Relaxed point defects in ScV7O19 (P63mc)

Each is one defect in a periodic cell, named by the atoms that it adds and removes. Nearby atoms may have rearranged, and its site needn't be the most stable one. Unless it was free, the lattice is the bulk crystal's, which may come from another functional.

Mo in place of one V atom (MoO38Sc2V13, charge -1), loosely relaxed in r2SCAN:
54
Lattice="0 0 10.1454 5.3571 9.2787 0 -5.3571 9.2787 0" pbc="T T T"
O 0.126 16.72 1.05
O -3.725 10.02 1.168
O 3.973 10.035 1.253
O 0.38 6.267 2.012
O 1.332 9.816 2.437
O 2.762 12.417 2.397
O -3.123 12.459 2.419
O -1.657 15.011 2.384
Mo 2.96 10.618 2.538
V -0.133 15.921 2.501
V -3.137 10.69 2.585
O 1.23 14.849 2.835
O -1.518 10.061 2.927
V -2.517 13.824 3.394
V 0.125 6.209 3.586
V 2.443 13.796 3.582
V 0.003 9.561 3.688
O -0.285 17.023 3.745
O -4.149 10.301 3.85
O -1.428 5.408 3.919
O 3.693 10.241 4.056
O -0.038 7.874 4.212
O 1.497 5.317 4.303
O -1.48 13.254 4.463
O 0.355 10.462 4.958
O 1.91 13.18 4.956
Sc 5.292 9.271 5.133
O -3.84 8.3 6.003
O 3.837 8.375 6.297
O 0.021 1.638 6.395
O -0.428 12.592 7.06
V -3.006 7.935 7.408
O -1.435 8.751 7.353
O -2.787 6.185 7.495
O 1.662 3.517 7.641
V 0.108 2.651 7.718
O -1.262 3.775 7.706
O 3.05 6.096 7.713
V 3.066 7.874 7.692
O 1.416 8.52 7.711
V -0.094 9.015 8.502
V -2.423 4.81 8.569
V -0.096 12.428 8.611
V 2.522 4.693 8.666
O -3.876 8.463 8.731
O 3.895 8.435 9.024
O 0.009 10.707 9.043
O 1.467 13.181 8.996
O 0.068 1.751 9.118
O -1.431 13.212 9.496
O 1.517 5.186 9.798
O -0.339 8.117 9.798
O -1.783 5.321 9.938
Sc -5.208 9.196 10.12

Mo in place of one V atom (MoO38Sc2V13, atomic moments summing to 0.9 μB), loosely relaxed in r2SCAN:
54
Lattice="0 0 10.1454 5.3571 9.2787 0 -5.3571 9.2787 0" pbc="T T T"
O 0.116 16.721 1.051
O -3.732 10.027 1.171
O 3.973 10.036 1.275
O 0.378 6.278 2.01
O 1.335 9.807 2.442
O 2.779 12.415 2.396
O -3.116 12.459 2.416
O -1.655 15.006 2.383
Mo 2.955 10.62 2.548
V -0.136 15.922 2.501
V -3.138 10.694 2.586
O 1.236 14.858 2.829
O -1.522 10.047 2.921
V -2.52 13.827 3.396
V 0.126 6.214 3.583
V 2.444 13.803 3.576
V -0.006 9.555 3.687
O -0.285 17.026 3.741
O -4.149 10.299 3.846
O -1.422 5.403 3.917
O 3.69 10.246 4.06
O -0.025 7.878 4.226
O 1.494 5.315 4.303
O -1.486 13.259 4.467
O 0.344 10.457 4.954
O 1.917 13.195 4.953
Sc 5.297 9.267 5.133
O -3.834 8.303 6.017
O 3.84 8.366 6.302
O 0.016 1.632 6.403
O -0.431 12.594 7.066
V -3.002 7.938 7.416
O -1.432 8.761 7.357
O -2.789 6.185 7.504
O 1.661 3.518 7.638
V 0.108 2.651 7.716
O -1.271 3.769 7.697
O 3.046 6.087 7.713
V 3.067 7.864 7.691
O 1.419 8.522 7.703
V -0.086 9.019 8.491
V -2.424 4.803 8.557
V -0.093 12.427 8.613
V 2.529 4.681 8.666
O -3.866 8.467 8.736
O 3.896 8.434 9.012
O -0.011 10.708 9.045
O 1.455 13.199 9
O 0.061 1.748 9.109
O -1.427 13.205 9.499
O 1.527 5.175 9.797
O -0.335 8.121 9.783
O -1.783 5.318 9.92
Sc -5.209 9.196 10.13
